Relaxed structures from a DFT study of Si vacancy in IrSi (Pnma)

They can include metastable forms and reference structures, such as a clean host or a free molecule. Learned potentials proposed many of the starting structures, and made any amorphous part.

A periodic cell (Ir48Si47), relaxed in r2SCAN:
95
Lattice="0 -9.7603 6.2696 0 9.7603 6.2696 -11.0834 0 -6.2696" pbc="T T T"
Ir -11.076 0.743 -4.985
Si -10.031 -2.441 -2.737
Si -10.075 0.799 -2.747
Si -10.081 4.066 -2.728
Ir -8.307 -4.124 -1.867
Ir -8.306 -0.759 -1.868
Ir -8.315 2.456 -1.853
Ir -5.553 -0.692 -1.325
Ir -5.543 2.456 -1.283
Si -7.295 -2.441 -0.475
Si -7.306 -5.721 -0.38
Si -7.306 0.838 -0.381
Si -1.768 0.821 -0.412
Si -7.279 4.101 -0.42
Si -9.317 -7.311 0.42
Si -9.314 -4.055 0.368
Si -9.314 -0.827 0.367
Si -3.803 -0.846 0.359
Si -9.317 2.429 0.42
Si -3.768 2.39 0.422
Si -9.311 5.702 0.39
Ir -5.549 -2.442 1.163
Ir -11.073 -5.674 1.298
Ir -5.541 -5.559 1.311
Ir -5.541 0.676 1.31
Ir -11.073 0.792 1.298
Ir -5.526 4.001 1.29
Ir -11.075 4.135 1.284
Ir -11.039 7.319 1.287
Ir -8.299 -8.957 1.824
Ir -8.306 -2.441 1.82
Ir -2.743 -2.441 1.802
Ir -8.298 4.075 1.824
Ir -2.76 4.061 1.845
Ir -8.303 -5.633 1.853
Ir -2.764 0.692 1.853
Ir -8.303 0.75 1.852
Ir -8.274 7.319 1.858
Si -6.546 -7.256 2.725
Si -6.546 2.375 2.723
Si -1.004 2.409 2.712
Si -6.524 5.658 2.719
Si -6.522 8.98 2.717
Si -1.029 -4.034 2.772
Si -6.494 -3.936 2.806
Si -6.493 -0.947 2.806
Si -1.03 -0.848 2.772
Si -4.51 -8.888 3.505
Si -4.555 -5.592 3.548
Si -10.097 -2.441 3.503
Si -4.554 0.709 3.547
Si -10.08 0.812 3.541
Si -4.51 4.006 3.504
Si -10.075 4.078 3.523
Si -4.578 7.319 3.58
Ir -2.776 -7.265 4.411
Ir -8.341 -4.03 4.414
Ir -8.341 -0.852 4.414
Ir -8.315 2.422 4.416
Ir -2.776 2.383 4.411
Ir -2.784 5.684 4.428
Ir -2.784 8.954 4.428
Ir -2.794 -4.166 4.476
Ir -2.794 -0.716 4.476
Ir -5.553 5.569 4.945
Ir -0.001 -7.298 4.989
Ir -5.594 -4.004 5.048
Ir 0.001 -4.037 4.98
Ir -5.594 -0.876 5.049
Ir 0.001 -0.845 4.98
Ir -5.543 2.421 4.985
Ir 0 2.415 4.988
Ir -0.015 5.704 4.977
Si -1.823 -2.441 5.845
Si -1.738 -5.695 5.896
Si -7.287 -2.441 5.898
Si -7.28 0.778 5.85
Si -1.738 0.813 5.896
Si -1.767 4.056 5.858
Si -1.755 7.319 5.876
Si -3.803 5.723 6.629
Si -3.786 -4.047 6.685
Si -9.311 -0.824 6.66
Si -3.787 -0.835 6.686
Si -3.768 2.488 6.691
Ir -0.007 -2.441 7.541
Ir -5.525 -2.443 7.585
Ir -5.526 0.881 7.56
Ir -2.773 -2.442 8.145
Ir -2.76 0.819 8.115
Ir -2.763 4.185 8.123
Si -1.018 -4.058 9.008
Si -1.019 -0.824 9.008
Si -1.004 2.469 8.983
Ir -0.015 -0.825 11.246

A periodic cell (Ir48Si47), relaxed in r2SCAN:
95
Lattice="0 -9.7603 6.2696 0 9.7603 6.2696 -11.0834 0 -6.2696" pbc="T T T"
Ir -11.066 0.891 -4.981
Si -10.063 4.062 -2.77
Si -10.046 -2.458 -2.721
Si -10.046 0.832 -2.721
Ir -8.301 -4.146 -1.889
Ir -8.301 2.521 -1.889
Ir -8.301 -0.813 -1.817
Ir -5.547 -0.813 -1.351
Ir -11.051 -0.813 -1.269
Ir -5.539 2.478 -1.32
Si -7.247 -5.72 -0.396
Si -7.318 -2.485 -0.433
Si -1.733 0.825 -0.429
Si -7.318 0.859 -0.433
Si -7.247 4.095 -0.396
Si -9.316 -4.114 0.339
Si -3.771 -0.812 0.253
Si -9.315 2.488 0.339
Si -9.305 -7.304 0.39
Si -3.768 2.371 0.408
Si -9.305 5.679 0.39
Si -9.301 -0.813 0.459
Ir -5.552 -2.361 1.234
Ir -5.552 0.736 1.234
Ir -11.077 -5.716 1.287
Ir -5.525 -5.499 1.326
Ir -11.077 -2.53 1.282
Ir -11.077 0.905 1.282
Ir -5.525 3.874 1.325
Ir -11.077 4.09 1.287
Ir -11.066 7.244 1.289
Ir -8.293 -8.929 1.848
Ir -8.281 -5.67 1.822
Ir -8.325 -2.549 1.845
Ir -2.754 -2.314 1.807
Ir -2.754 0.69 1.807
Ir -8.325 0.924 1.845
Ir -8.281 4.045 1.822
Ir -8.294 7.303 1.848
Ir -2.779 4.011 1.876
Si -6.481 -7.276 2.671
Si -6.78 -0.813 2.702
Si -0.922 -0.812 2.738
Si -6.481 5.651 2.672
Si -1.057 -4.06 2.766
Si -6.478 -3.919 2.832
Si -6.478 2.295 2.832
Si -1.057 2.435 2.767
Si -6.592 8.947 2.752
Si -4.436 -0.812 2.866
Si -4.534 -8.93 3.518
Si -10.113 -2.482 3.536
Si -10.113 0.856 3.537
Si -10.063 4.073 3.499
Si -4.534 7.304 3.518
Si -4.553 -5.581 3.558
Si -4.552 3.955 3.558
Ir -2.791 -7.286 4.431
Ir -8.333 -4.064 4.425
Ir -8.383 -0.813 4.426
Ir -8.333 2.439 4.425
Ir -2.791 5.66 4.431
Ir -2.751 8.948 4.386
Ir -2.796 -4.139 4.484
Ir -2.737 -0.812 4.47
Ir -2.796 2.513 4.484
Ir -0.02 -7.255 4.982
Ir -0.002 -4.078 4.976
Ir -5.595 -0.813 4.982
Ir -0.002 2.452 4.976
Ir -0.02 5.63 4.982
Ir -5.538 5.657 4.951
Ir -5.6 -4.011 5.091
Ir -5.6 2.387 5.092
Si -1.734 7.31 5.841
Si -1.783 -5.694 5.91
Si -1.772 -2.466 5.864
Si -7.281 -2.405 5.861
Si -7.281 0.779 5.861
Si -1.772 0.841 5.865
Si -1.783 4.068 5.91
Si -3.77 -0.813 6.618
Si -3.797 -4.063 6.723
Si -9.348 -0.813 6.708
Si -3.797 2.438 6.723
Si -3.767 5.765 6.679
Ir -5.523 -2.353 7.547
Ir -5.523 0.726 7.547
Ir -2.761 -2.412 8.124
Ir -2.761 0.787 8.124
Ir -2.779 4.123 8.145
Si -0.964 -0.813 8.947
Si -1.046 -4.103 9.012
Si -1.046 2.477 9.012
Ir -0.007 -0.813 11.249

A periodic cell (Ir48Si47), relaxed in r2SCAN:
95
Lattice="0 -9.7603 6.2696 0 9.7603 6.2696 -11.0834 0 -6.2696" pbc="T T T"
Ir -11.067 0.787 -4.984
Si -10.082 -2.441 -2.768
Si -10.068 0.801 -2.731
Si -10.062 4.081 -2.728
Ir -8.32 -4.002 -1.874
Ir -8.32 -0.88 -1.874
Ir -8.317 2.415 -1.85
Ir -11.073 -7.324 -1.275
Ir -5.554 -0.835 -1.254
Ir -11.073 2.442 -1.275
Ir -5.557 2.437 -1.274
Si -7.311 -5.646 -0.404
Si -7.311 0.765 -0.404
Si -1.759 0.804 -0.387
Si -7.342 4.052 -0.394
Si -7.22 -2.441 -0.333
Si -9.302 -7.294 0.435
Si -9.336 -4.036 0.36
Si -9.336 -0.846 0.36
Si -3.817 -0.832 0.422
Si -9.302 2.412 0.435
Si -3.786 2.417 0.391
Si -9.307 5.708 0.359
Ir -11.067 -5.658 1.296
Ir -5.541 -5.632 1.296
Ir -11.067 0.776 1.296
Ir -5.541 0.75 1.296
Ir -5.545 4.032 1.324
Ir -11.067 4.091 1.285
Ir -8.313 -8.984 1.835
Ir -8.301 -5.612 1.837
Ir -8.295 -2.441 1.826
Ir -2.817 -2.441 1.836
Ir -8.301 0.73 1.837
Ir -2.75 0.809 1.846
Ir -2.756 4.016 1.848
Ir -8.313 4.102 1.835
Ir -8.298 7.319 1.807
Si -6.576 -7.29 2.731
Si -1.006 -4.08 2.745
Si -6.498 -3.86 2.656
Si -6.498 -1.022 2.656
Si -1.006 -0.802 2.745
Si -6.576 2.408 2.73
Si -0.978 2.435 2.732
Si -6.547 5.705 2.719
Si -6.547 8.934 2.719
Ir -4.782 -2.441 3.416
Si -4.537 -8.928 3.527
Si -4.536 -5.723 3.489
Si -10.091 -2.441 3.503
Si -10.062 0.797 3.542
Si -4.536 0.841 3.489
Si -4.537 4.046 3.527
Si -10.068 4.078 3.539
Si -4.528 7.319 3.526
Ir -2.772 -7.329 4.416
Ir -2.788 -4.234 4.438
Ir -8.3 -4.04 4.389
Ir -8.3 -0.842 4.389
Ir -2.788 -0.648 4.438
Ir -2.772 2.447 4.416
Ir -8.317 2.464 4.419
Ir -2.792 5.659 4.412
Ir -2.792 8.98 4.411
Ir -0.016 -4.052 4.97
Ir -0.016 -0.829 4.97
Ir -5.557 2.442 4.996
Ir -5.554 5.714 5.016
Ir -0.014 5.717 4.982
Ir -5.561 -4.286 5.073
Ir -5.561 -0.595 5.073
Si -7.211 -2.441 5.822
Si -1.851 -2.441 5.778
Si -1.73 -5.741 5.902
Si -7.342 0.827 5.875
Si -1.73 0.859 5.902
Si -1.759 4.074 5.883
Si -1.8 7.319 5.857
Si -9.307 -0.83 6.629
Si -3.772 -4.108 6.687
Si -3.772 -0.774 6.687
Si -3.786 2.462 6.661
Si -3.817 5.711 6.692
Ir -5.516 -2.441 7.521
Ir -0.035 -2.441 7.522
Ir -5.545 0.846 7.593
Ir -0.022 7.319 7.557
Ir -2.788 -2.441 8.087
Ir -2.756 0.862 8.118
Ir -2.75 4.069 8.116
Si -1.027 -4.056 9.003
Si -1.027 -0.826 9.003
Si -0.978 2.443 9.002
Ir -0.013 -0.838 11.251

A periodic cell (Ir48Si47), relaxed in r2SCAN:
95
Lattice="0 -9.7603 6.2696 0 9.7603 6.2696 -11.0834 0 -6.2696" pbc="T T T"
Ir -11.034 0.867 -4.982
Si -10.084 -2.444 -2.727
Si -10.05 0.824 -2.716
Si -10.07 4.08 -2.738
Ir -8.316 -4.046 -1.867
Ir -8.318 2.445 -1.877
Ir -8.345 -0.865 -1.807
Ir -5.56 -0.856 -1.345
Ir -5.559 2.394 -1.324
Si -7.255 -5.678 -0.427
Si -1.758 0.708 -0.392
Si -7.313 0.799 -0.418
Si -7.336 4.017 -0.361
Si -7.272 -2.449 -0.348
Si -9.297 -7.314 0.397
Si -9.322 -4.095 0.354
Si -3.777 2.372 0.353
Si -9.338 2.471 0.36
Si -9.311 5.703 0.404
Si -3.742 -3.93 0.463
Si -9.344 -0.815 0.452
Ir -11.069 -5.725 1.288
Ir -5.512 -5.575 1.28
Ir -5.555 0.967 1.259
Ir -5.534 3.944 1.323
Ir -11.078 4.106 1.279
Ir -11.078 7.338 1.292
Ir -5.513 -2.452 1.436
Ir -8.288 -5.673 1.831
Ir -2.681 0.844 1.803
Ir -8.338 0.895 1.841
Ir -8.3 7.328 1.837
Ir -8.287 -8.96 1.855
Ir -8.321 -2.503 1.851
Ir -2.749 -2.235 1.913
Ir -2.766 3.984 1.871
Ir -8.303 4.05 1.856
Si -6.514 -7.328 2.659
Si -1.058 -4.025 2.713
Si -6.729 -0.751 2.654
Si -4.384 -0.441 2.7
Si -6.511 5.699 2.691
Si -6.566 -4.075 2.784
Si -0.948 -0.774 2.76
Si -6.536 2.396 2.838
Si -1.038 2.433 2.773
Si -6.596 8.931 2.781
Si -4.518 -8.988 3.503
Si -4.511 -5.776 3.489
Si -10.085 -2.469 3.509
Si -10.112 0.822 3.518
Si -10.077 4.064 3.522
Si -4.492 7.339 3.48
Si -4.571 4.034 3.58
Si -4.568 -2.591 3.755
Ir -2.746 8.931 4.289
Ir -2.777 -7.428 4.419
Ir -2.794 -4.157 4.411
Ir -8.311 -4.086 4.441
Ir -8.331 -0.816 4.408
Ir -8.347 2.447 4.434
Ir -2.751 -0.779 4.461
Ir -2.802 2.595 4.484
Ir -2.777 5.825 4.457
Ir -5.515 -0.663 4.907
Ir -0.018 -7.326 4.984
Ir -0.025 -4.096 4.96
Ir -11.076 -0.843 4.957
Ir -0.009 -0.799 5.004
Ir -0.011 2.457 4.971
Ir -0.011 5.715 4.989
Ir -5.54 5.808 4.993
Ir -5.564 -4.295 5.056
Ir -5.615 2.408 5.076
Si -1.77 -2.479 5.822
Si -7.236 -2.416 5.816
Si -1.792 0.882 5.846
Si -1.769 -5.765 5.882
Si -7.303 0.796 5.867
Si -1.777 4.146 5.885
Si -1.825 7.461 5.945
Si -3.81 -4.161 6.686
Si -9.314 -0.815 6.66
Si -3.724 -0.788 6.666
Si -3.825 2.443 6.665
Ir -0.005 -2.547 7.534
Ir -5.52 -2.352 7.508
Ir -5.522 0.704 7.54
Ir -0.006 0.884 7.539
Ir -2.769 -2.55 8.05
Ir -2.751 0.899 8.094
Ir -2.756 4.043 8.114
Si -0.994 -0.829 8.911
Si -1.031 -4.108 9.028
Si -1.005 2.473 9.014

A periodic cell (Ir48Si47), relaxed in r2SCAN:
95
Lattice="0 -9.7603 6.2696 0 9.7603 6.2696 -11.0834 0 -6.2696" pbc="T T T"
Ir -11.039 0.816 -4.958
Si -10.075 -2.425 -2.722
Si -10.032 0.815 -2.713
Si -10.075 4.056 -2.722
Ir -8.315 -4.081 -1.83
Ir -8.307 -0.867 -1.844
Ir -8.307 2.498 -1.844
Ir -5.553 -0.934 -1.3
Ir -5.553 2.564 -1.301
Si -7.294 0.815 -0.45
Si -7.28 -5.726 -0.396
Si -7.307 -2.464 -0.356
Si -1.755 0.815 -0.369
Si -7.306 4.094 -0.356
Si -9.312 -7.328 0.414
Si -9.317 -4.054 0.445
Si -9.314 -0.798 0.392
Si -3.803 -0.781 0.384
Si -9.315 2.429 0.391
Si -3.803 2.411 0.384
Si -9.316 5.685 0.445
Ir -5.548 0.815 1.187
Ir -11.076 -5.761 1.309
Ir -5.526 -5.624 1.314
Ir -11.073 -2.417 1.322
Ir -5.541 -2.302 1.334
Ir -5.541 3.932 1.334
Ir -11.073 4.048 1.322
Ir -11.076 7.392 1.309
Ir -8.299 -5.701 1.848
Ir -8.306 0.815 1.844
Ir -2.744 0.815 1.826
Ir -8.299 7.333 1.848
Ir -8.274 -8.945 1.882
Ir -8.303 -2.374 1.877
Ir -2.764 -2.321 1.878
Ir -8.303 4.004 1.877
Ir -2.764 3.951 1.878
Si -6.523 -7.283 2.742
Si -6.547 -4 2.748
Si -1.003 -4.035 2.737
Si -6.547 5.631 2.747
Si -6.523 8.914 2.743
Si -1.03 -0.778 2.796
Si -6.493 -0.679 2.831
Si -6.493 2.31 2.831
Si -1.03 2.409 2.796
Si -4.51 -5.632 3.529
Si -10.097 0.816 3.527
Si -4.51 7.263 3.529
Si -4.578 -8.945 3.605
Si -10.08 -2.437 3.566
Si -4.555 -2.335 3.572
Si -4.555 3.966 3.571
Si -10.08 4.068 3.566
Ir -8.315 -4.049 4.441
Ir -2.776 -4.01 4.436
Ir -8.341 -0.772 4.437
Ir -8.341 2.403 4.438
Ir -2.776 5.64 4.435
Ir -2.785 -7.31 4.452
Ir -2.794 -0.91 4.5
Ir -2.794 2.541 4.501
Ir -2.785 8.941 4.452
Ir -0.016 -7.33 5.001
Ir -5.543 -4.048 5.01
Ir 0 -4.041 5.013
Ir 0 -0.781 5.004
Ir 0 2.412 5.004
Ir -5.543 5.678 5.009
Ir 0 5.672 5.013
Ir -5.594 -0.748 5.073
Ir -5.594 2.38 5.074
Si -1.767 -5.682 5.883
Si -7.28 -2.403 5.873
Si -1.738 -2.439 5.92
Si -7.287 0.815 5.922
Si -1.824 0.815 5.869
Si -1.738 4.07 5.921
Si -1.767 7.313 5.882
Si -3.769 -4.114 6.715
Si -9.312 -0.801 6.684
Si -3.786 -0.79 6.71
Si -3.786 2.422 6.711
Si -3.769 5.744 6.715
Ir -5.526 -2.503 7.583
Ir -5.525 0.815 7.61
Ir -0.007 0.815 7.565
Ir -2.76 -2.444 8.139
Ir -2.76 4.076 8.139
Ir -2.773 0.815 8.17
Si -1.003 -4.094 9.007
Si -1.019 -0.801 9.033
Si -1.019 2.432 9.033
Ir -0.015 -0.799 11.27

A periodic cell (Ir48Si47), relaxed in r2SCAN:
95
Lattice="0 -9.7603 6.2696 0 9.7603 6.2696 -11.0834 0 -6.2696" pbc="T T T"
Ir -11.079 0.779 -4.987
Si -10.074 -2.441 -2.779
Si -10.08 0.788 -2.716
Si -10.094 4.072 -2.739
Ir -8.319 -3.988 -1.835
Ir -8.32 -0.893 -1.835
Ir -8.312 2.444 -1.841
Ir -5.529 2.434 -1.295
Ir -5.556 -0.832 -1.247
Si -7.309 -5.68 -0.414
Si -7.308 0.798 -0.414
Si -1.771 0.802 -0.4
Si -7.299 4.059 -0.388
Si -7.179 -2.441 -0.3
Si -9.335 -7.343 0.394
Si -9.273 -4.049 0.417
Si -9.274 -0.832 0.416
Si -3.822 -0.797 0.423
Si -9.335 2.46 0.393
Si -3.738 2.469 0.387
Si -9.318 5.694 0.376
Ir -5.521 -5.771 1.262
Ir -11.075 -5.65 1.277
Ir -10.999 -2.441 1.291
Ir -11.075 0.768 1.276
Ir -5.521 0.89 1.262
Ir -11.079 4.099 1.283
Ir -5.534 4.098 1.299
Ir -8.315 -5.734 1.828
Ir -2.86 -2.441 1.811
Ir -8.316 0.852 1.828
Ir -2.756 4.123 1.807
Ir -8.305 7.32 1.818
Ir -8.31 -8.972 1.86
Ir -8.115 -2.44 1.922
Ir -2.754 0.827 1.854
Ir -8.31 4.089 1.86
Si -6.547 -7.361 2.749
Si -6.569 -4.198 2.7
Si -6.569 -0.683 2.7
Si -0.991 2.449 2.704
Si -6.547 2.479 2.749
Si -6.56 5.718 2.745
Si -6.56 8.921 2.745
Si -1.017 -4.068 2.752
Si -1.018 -0.814 2.751
Ir -5.094 -2.44 2.979
Si -4.501 -8.947 3.526
Si -4.519 -5.705 3.517
Si -10.032 -2.441 3.535
Si -10.095 0.806 3.53
Si -4.517 0.824 3.518
Si -4.502 4.066 3.526
Si -4.535 7.319 3.525
Si -10.079 4.09 3.553
Ir -2.755 -7.324 4.407
Ir -8.341 -4.118 4.401
Ir -2.837 -4.019 4.392
Ir -2.838 -0.87 4.391
Ir -8.341 -0.763 4.401
Ir -8.312 2.434 4.429
Ir -2.755 2.445 4.407
Ir -2.792 5.699 4.414
Ir -2.792 8.94 4.414
Ir 0.001 -7.321 4.972
Ir -5.584 -4.155 5.001
Ir -0.009 -4.003 4.995
Ir -0.011 -0.879 4.994
Ir -5.584 -0.726 5.002
Ir -5.529 2.445 4.975
Ir 0.001 2.44 4.972
Ir -5.556 5.711 5.023
Ir -0.026 5.731 4.99
Si -1.754 -5.651 5.818
Si -7.296 -2.441 5.812
Si -1.756 0.768 5.815
Si -1.766 -2.442 5.874
Si -7.298 0.82 5.882
Si -1.771 4.077 5.87
Si -1.812 7.319 5.889
Si -3.795 -4.039 6.643
Si -9.319 -0.815 6.646
Si -3.795 -0.844 6.642
Si -3.737 2.41 6.657
Si -3.822 5.677 6.692
Ir -5.527 -2.441 7.515
Ir -5.534 0.78 7.569
Ir -0.026 7.319 7.565
Ir -2.733 -2.442 8.114
Ir -2.757 0.754 8.076
Ir -2.754 4.054 8.123
Si -0.996 -4.052 9.02
Si -0.996 -0.83 9.02
Si -0.992 2.43 8.973
Ir -0.027 -0.852 11.26
